Relaxed structures from a DFT study of Rh(CH2CHCCH2)Cp adsorbed on Rh(111)

They can include metastable forms and reference structures, such as a clean host or a free molecule. Learned potentials proposed many of the starting structures, and made any amorphous part.

A slab (C9H10Rh101), relaxed in rev-vdW-DF2 with the first 50 atoms held:
120
Lattice="13.4753 0 0 -6.7377 11.67 0 0 0 25" pbc="T T F"
Rh 0 1.556 6
Rh 2.695 1.556 6
Rh 5.39 1.556 6
Rh 8.085 1.556 6
Rh 10.78 1.556 6
Rh -1.347 3.89 6
Rh 1.348 3.89 6
Rh 4.043 3.89 6
Rh 6.738 3.89 6
Rh 9.433 3.89 6
Rh -2.695 6.224 6
Rh 0 6.224 6
Rh 2.695 6.224 6
Rh 5.39 6.224 6
Rh 8.085 6.224 6
Rh -4.043 8.558 6
Rh -1.347 8.558 6
Rh 1.348 8.558 6
Rh 4.043 8.558 6
Rh 6.738 8.558 6
Rh -5.39 10.892 6
Rh -2.695 10.892 6
Rh 0 10.892 6
Rh 2.695 10.892 6
Rh 5.39 10.892 6
Rh 1.348 0.778 8.2
Rh 4.043 0.778 8.2
Rh 6.738 0.778 8.2
Rh 9.433 0.778 8.2
Rh 12.128 0.778 8.2
Rh 0 3.112 8.2
Rh 2.695 3.112 8.2
Rh 5.39 3.112 8.2
Rh 8.085 3.112 8.2
Rh 10.78 3.112 8.2
Rh -1.347 5.446 8.2
Rh 1.348 5.446 8.2
Rh 4.043 5.446 8.2
Rh 6.738 5.446 8.2
Rh 9.433 5.446 8.2
Rh -2.695 7.78 8.2
Rh 0 7.78 8.2
Rh 2.695 7.78 8.2
Rh 5.39 7.78 8.2
Rh 8.085 7.78 8.2
Rh -4.043 10.114 8.2
Rh -1.347 10.114 8.2
Rh 1.348 10.114 8.2
Rh 4.043 10.114 8.2
Rh 6.738 10.114 8.2
Rh -1.347 2.343 10.361
Rh 1.347 2.338 10.36
Rh 4.043 2.334 10.36
Rh 6.738 2.333 10.359
Rh 9.438 2.34 10.36
Rh -2.694 4.685 10.376
Rh -0.001 4.679 10.373
Rh 2.692 4.675 10.361
Rh 5.39 4.67 10.358
Rh 8.089 4.673 10.361
Rh -4.039 7.004 10.375
Rh -1.35 6.995 10.37
Rh 1.339 7.009 10.384
Rh 4.038 7.005 10.362
Rh 6.741 7.005 10.361
Rh -5.381 9.33 10.372
Rh -2.694 9.318 10.39
Rh 0.007 9.33 10.351
Rh 2.689 9.334 10.369
Rh 5.393 9.337 10.365
Rh -6.734 11.667 10.363
Rh -4.033 11.661 10.366
Rh -1.346 11.66 10.369
Rh 1.351 11.667 10.364
Rh 4.04 11.667 10.362
Rh 0.003 1.552 12.533
Rh 2.696 1.558 12.532
Rh 5.393 1.565 12.529
Rh 8.092 1.563 12.529
Rh 10.784 1.554 12.534
Rh -1.352 3.868 12.524
Rh 1.357 3.881 12.527
Rh 4.046 3.89 12.53
Rh 6.737 3.886 12.531
Rh 9.431 3.888 12.535
Rh 2.714 6.227 12.531
Rh 5.391 6.224 12.53
Rh 8.064 6.208 12.529
Rh -1.32 8.576 12.536
Rh 4.046 8.561 12.537
Rh 6.736 8.556 12.532
Rh -5.389 10.895 12.529
Rh -2.701 10.915 12.54
Rh 0.008 10.92 12.539
Rh 2.712 10.905 12.533
Rh 5.395 10.894 12.533
Rh -2.711 6.235 12.627
Rh 0.013 6.194 12.599
Rh -4.053 8.555 12.64
Rh 1.372 8.575 12.599
C -1.073 7.526 14.451
C -2.495 7.184 14.614
C -0.136 6.436 14.686
C -3.553 8.194 14.672
Rh -0.169 9.431 14.667
H 0.869 6.685 15.036
H -3.234 9.192 15.004
H -0.55 5.526 15.149
H -2.696 6.232 15.14
H -4.475 7.854 15.159
H 6.886 0.649 15.387
H 2.281 10.688 15.72
C 0.131 11.331 15.84
C 1.258 10.469 16.019
C -1.03 10.66 16.347
H -2.043 11.055 16.349
C 0.803 9.265 16.652
C -0.612 9.385 16.843
H 1.422 8.417 16.934
H -1.262 8.634 17.286

A slab (C9H10Rh101), relaxed in rev-vdW-DF2 with the first 50 atoms held:
120
Lattice="13.4753 0 0 -6.7377 11.67 0 0 0 25" pbc="T T F"
Rh 0 1.556 6
Rh 2.695 1.556 6
Rh 5.39 1.556 6
Rh 8.085 1.556 6
Rh 10.78 1.556 6
Rh -1.347 3.89 6
Rh 1.348 3.89 6
Rh 4.043 3.89 6
Rh 6.738 3.89 6
Rh 9.433 3.89 6
Rh -2.695 6.224 6
Rh 0 6.224 6
Rh 2.695 6.224 6
Rh 5.39 6.224 6
Rh 8.085 6.224 6
Rh -4.043 8.558 6
Rh -1.347 8.558 6
Rh 1.348 8.558 6
Rh 4.043 8.558 6
Rh 6.738 8.558 6
Rh -5.39 10.892 6
Rh -2.695 10.892 6
Rh 0 10.892 6
Rh 2.695 10.892 6
Rh 5.39 10.892 6
Rh 1.348 0.778 8.2
Rh 4.043 0.778 8.2
Rh 6.738 0.778 8.2
Rh 9.433 0.778 8.2
Rh 12.128 0.778 8.2
Rh 0 3.112 8.2
Rh 2.695 3.112 8.2
Rh 5.39 3.112 8.2
Rh 8.085 3.112 8.2
Rh 10.78 3.112 8.2
Rh -1.347 5.446 8.2
Rh 1.348 5.446 8.2
Rh 4.043 5.446 8.2
Rh 6.738 5.446 8.2
Rh 9.433 5.446 8.2
Rh -2.695 7.78 8.2
Rh 0 7.78 8.2
Rh 2.695 7.78 8.2
Rh 5.39 7.78 8.2
Rh 8.085 7.78 8.2
Rh -4.043 10.114 8.2
Rh -1.347 10.114 8.2
Rh 1.348 10.114 8.2
Rh 4.043 10.114 8.2
Rh 6.738 10.114 8.2
Rh 0.008 9.336 10.349
Rh -1.35 2.339 10.361
Rh 1.345 2.335 10.359
Rh 4.043 2.334 10.36
Rh 6.739 2.334 10.36
Rh 9.434 2.335 10.363
Rh -2.693 4.683 10.374
Rh -0.004 4.677 10.364
Rh 2.69 4.673 10.361
Rh 5.391 4.67 10.36
Rh 8.092 4.675 10.364
Rh -4.031 7.007 10.391
Rh -1.345 7.004 10.366
Rh 1.332 7.01 10.392
Rh 4.036 7.001 10.365
Rh 6.744 7.004 10.366
Rh -5.378 9.326 10.379
Rh -2.697 9.33 10.372
Rh 2.683 9.327 10.373
Rh 5.389 9.332 10.367
Rh -4.038 11.665 10.36
Rh -1.345 11.661 10.369
Rh 1.347 11.663 10.362
Rh 4.035 11.662 10.362
Rh 6.737 11.66 10.36
Rh 0 1.542 12.528
Rh 10.776 1.541 12.534
Rh 2.692 1.56 12.531
Rh 5.393 1.568 12.531
Rh 8.085 1.554 12.534
Rh -1.353 3.843 12.52
Rh 1.36 3.87 12.525
Rh 4.047 3.89 12.529
Rh 6.739 3.89 12.532
Rh 9.427 3.88 12.536
Rh 2.702 6.223 12.534
Rh 5.391 6.221 12.534
Rh 8.075 6.212 12.539
Rh -1.36 8.566 12.524
Rh 4.037 8.555 12.54
Rh 6.735 8.552 12.536
Rh -5.399 10.897 12.527
Rh -2.708 10.932 12.53
Rh -0.009 10.915 12.549
Rh 2.702 10.894 12.533
Rh 5.388 10.887 12.533
Rh -2.678 6.2 12.625
Rh 0.012 6.158 12.604
Rh 1.335 8.556 12.596
Rh -4.052 8.572 12.655
C -2.017 8.107 14.428
C -0.551 6.034 14.643
C -1.871 6.663 14.623
C -3.347 8.665 14.674
Rh -0.263 9.434 14.663
H -0.542 5.006 15.028
H -3.393 9.721 14.964
H 0.269 6.644 15.052
H -2.68 6.157 15.181
H -4.038 8.031 15.255
H 2.283 10.651 15.513
H 6.773 0.471 15.765
C 1.335 10.314 15.927
C 0.149 11.102 16.065
H 1.75 8.161 16.438
C 1.05 8.993 16.416
C -0.87 10.273 16.636
C -0.305 8.972 16.858
H -1.888 10.578 16.862
H -0.827 8.112 17.27

A slab (C9H10Rh101), relaxed in rev-vdW-DF2 with the first 50 atoms held:
120
Lattice="13.4753 0 0 -6.7377 11.67 0 0 0 25" pbc="T T F"
Rh 0 1.556 6
Rh 2.695 1.556 6
Rh 5.39 1.556 6
Rh 8.085 1.556 6
Rh 10.78 1.556 6
Rh -1.347 3.89 6
Rh 1.348 3.89 6
Rh 4.043 3.89 6
Rh 6.738 3.89 6
Rh 9.433 3.89 6
Rh -2.695 6.224 6
Rh 0 6.224 6
Rh 2.695 6.224 6
Rh 5.39 6.224 6
Rh 8.085 6.224 6
Rh -4.043 8.558 6
Rh -1.347 8.558 6
Rh 1.348 8.558 6
Rh 4.043 8.558 6
Rh 6.738 8.558 6
Rh -5.39 10.892 6
Rh -2.695 10.892 6
Rh 0 10.892 6
Rh 2.695 10.892 6
Rh 5.39 10.892 6
Rh 1.348 0.778 8.2
Rh 4.043 0.778 8.2
Rh 6.738 0.778 8.2
Rh 9.433 0.778 8.2
Rh 12.128 0.778 8.2
Rh 0 3.112 8.2
Rh 2.695 3.112 8.2
Rh 5.39 3.112 8.2
Rh 8.085 3.112 8.2
Rh 10.78 3.112 8.2
Rh -1.347 5.446 8.2
Rh 1.348 5.446 8.2
Rh 4.043 5.446 8.2
Rh 6.738 5.446 8.2
Rh 9.433 5.446 8.2
Rh -2.695 7.78 8.2
Rh 0 7.78 8.2
Rh 2.695 7.78 8.2
Rh 5.39 7.78 8.2
Rh 8.085 7.78 8.2
Rh -4.043 10.114 8.2
Rh -1.347 10.114 8.2
Rh 1.348 10.114 8.2
Rh 4.043 10.114 8.2
Rh 6.738 10.114 8.2
Rh 0.005 0.001 10.361
Rh 8.076 0.005 10.377
Rh 10.775 0.001 10.361
Rh 1.353 2.33 10.36
Rh 4.058 2.319 10.38
Rh 6.741 2.326 10.352
Rh 9.426 2.334 10.365
Rh 12.127 2.333 10.359
Rh 0 4.669 10.358
Rh 2.703 4.661 10.363
Rh 5.392 4.661 10.367
Rh 8.085 4.664 10.365
Rh 10.775 4.665 10.359
Rh -4.041 7.008 10.362
Rh -1.347 7.013 10.36
Rh 1.347 7.008 10.36
Rh 4.043 7.001 10.361
Rh 6.738 7.001 10.36
Rh -5.386 9.338 10.356
Rh 2.691 9.341 10.358
Rh 5.39 9.337 10.359
Rh -2.692 9.353 10.384
Rh -0.004 9.355 10.382
Rh -4.027 11.662 10.38
Rh -1.347 11.664 10.386
Rh -0.007 1.557 12.531
Rh 2.664 1.574 12.521
Rh 10.787 1.559 12.532
Rh -1.343 3.89 12.53
Rh 1.342 3.892 12.531
Rh 4.029 3.9 12.537
Rh 6.741 3.901 12.542
Rh 9.448 3.902 12.532
Rh -2.692 6.218 12.533
Rh 0.003 6.218 12.53
Rh 2.696 6.222 12.53
Rh 5.391 6.226 12.527
Rh 8.086 6.223 12.528
Rh -4.058 8.541 12.532
Rh -1.346 8.522 12.521
Rh 1.359 8.542 12.526
Rh 4.047 8.554 12.53
Rh 6.734 8.554 12.53
Rh -5.411 10.889 12.527
Rh 2.722 10.89 12.524
Rh 5.394 10.89 12.529
Rh 5.396 1.579 12.553
Rh 8.124 1.565 12.575
Rh 0.032 10.874 12.627
Rh -2.738 10.879 12.721
C 6.015 0.372 14.487
C 4.577 0.049 14.666
Rh 6.691 2.343 14.655
C 0.245 11.005 14.735
C -2.7 10.41 14.82
H 3.933 0.894 14.932
H -2.051 9.55 15.006
H 1.272 11.293 14.976
H -0.081 10.081 15.229
H -3.708 10.312 15.231
H 6.638 5.262 15.362
H 8.981 3.939 15.63
C 6.767 4.281 15.813
C 8.008 3.583 15.96
C 5.725 3.465 16.363
H 4.668 3.715 16.394
C 7.741 2.332 16.606
C 6.328 2.262 16.845
H 8.478 1.578 16.87
H 5.803 1.432 17.311

A slab (C9H10Rh101), relaxed in rev-vdW-DF2 with the first 50 atoms held:
120
Lattice="13.4753 0 0 -6.7377 11.67 0 0 0 25" pbc="T T F"
Rh 0 1.556 6
Rh 2.695 1.556 6
Rh 5.39 1.556 6
Rh 8.085 1.556 6
Rh 10.78 1.556 6
Rh -1.347 3.89 6
Rh 1.348 3.89 6
Rh 4.043 3.89 6
Rh 6.738 3.89 6
Rh 9.433 3.89 6
Rh -2.695 6.224 6
Rh 0 6.224 6
Rh 2.695 6.224 6
Rh 5.39 6.224 6
Rh 8.085 6.224 6
Rh -4.043 8.558 6
Rh -1.347 8.558 6
Rh 1.348 8.558 6
Rh 4.043 8.558 6
Rh 6.738 8.558 6
Rh -5.39 10.892 6
Rh -2.695 10.892 6
Rh 0 10.892 6
Rh 2.695 10.892 6
Rh 5.39 10.892 6
Rh 1.348 0.778 8.2
Rh 4.043 0.778 8.2
Rh 6.738 0.778 8.2
Rh 9.433 0.778 8.2
Rh 12.128 0.778 8.2
Rh 0 3.112 8.2
Rh 2.695 3.112 8.2
Rh 5.39 3.112 8.2
Rh 8.085 3.112 8.2
Rh 10.78 3.112 8.2
Rh -1.347 5.446 8.2
Rh 1.348 5.446 8.2
Rh 4.043 5.446 8.2
Rh 6.738 5.446 8.2
Rh 9.433 5.446 8.2
Rh -2.695 7.78 8.2
Rh 0 7.78 8.2
Rh 2.695 7.78 8.2
Rh 5.39 7.78 8.2
Rh 8.085 7.78 8.2
Rh -4.043 10.114 8.2
Rh -1.347 10.114 8.2
Rh 1.348 10.114 8.2
Rh 4.043 10.114 8.2
Rh 6.738 10.114 8.2
Rh 0.002 9.333 10.346
Rh 0.006 0.001 10.366
Rh 8.089 0.001 10.357
Rh 10.78 0.003 10.361
Rh -1.345 2.345 10.364
Rh 1.348 2.336 10.366
Rh 4.042 2.329 10.363
Rh 6.735 2.329 10.36
Rh 9.436 2.338 10.36
Rh -2.694 4.685 10.379
Rh -0.003 4.679 10.377
Rh 2.691 4.67 10.36
Rh 5.389 4.667 10.358
Rh 8.086 4.67 10.36
Rh -4.041 7.004 10.374
Rh -1.352 6.994 10.371
Rh 1.336 7 10.38
Rh 4.038 7.002 10.362
Rh 6.739 7.004 10.357
Rh -5.384 9.334 10.369
Rh -2.702 9.328 10.381
Rh 2.69 9.331 10.361
Rh 5.394 9.339 10.359
Rh -4.038 11.663 10.371
Rh -1.351 11.657 10.376
Rh 2.702 1.548 12.536
Rh 0.001 1.556 12.536
Rh 5.391 1.566 12.535
Rh 8.087 1.55 12.529
Rh 10.785 1.558 12.534
Rh -1.347 3.886 12.531
Rh 1.354 3.891 12.533
Rh 4.044 3.886 12.53
Rh 6.734 3.878 12.531
Rh 9.426 3.882 12.533
Rh 2.709 6.22 12.531
Rh 5.385 6.222 12.529
Rh 8.055 6.195 12.524
Rh -1.335 8.575 12.532
Rh 1.389 8.581 12.53
Rh 4.051 8.563 12.53
Rh 6.721 8.561 12.523
Rh -5.384 10.896 12.529
Rh 0.013 10.898 12.55
Rh 2.705 10.904 12.528
Rh 5.393 10.896 12.533
Rh -2.711 6.229 12.624
Rh 0.019 6.233 12.644
Rh -4.098 8.538 12.614
Rh -2.682 10.884 12.613
C -1.4 7.761 14.442
C -2.726 7.174 14.627
C -0.259 6.872 14.669
C -3.925 8.008 14.655
Rh -1.097 9.913 14.682
H 0.682 7.349 14.97
H 8.653 7.507 15.04
H -3.798 9.022 15.061
H -0.468 5.95 15.235
H -2.771 6.208 15.163
H 5.219 1.025 15.564
H 7.745 0.055 15.656
C 5.519 0.057 15.96
C 0.115 11.215 16.011
C -2.099 10.728 16.504
C 0.066 9.902 16.584
H -3.178 10.82 16.603
H 0.918 9.249 16.756
C -1.304 9.611 16.894
H -1.676 8.686 17.328
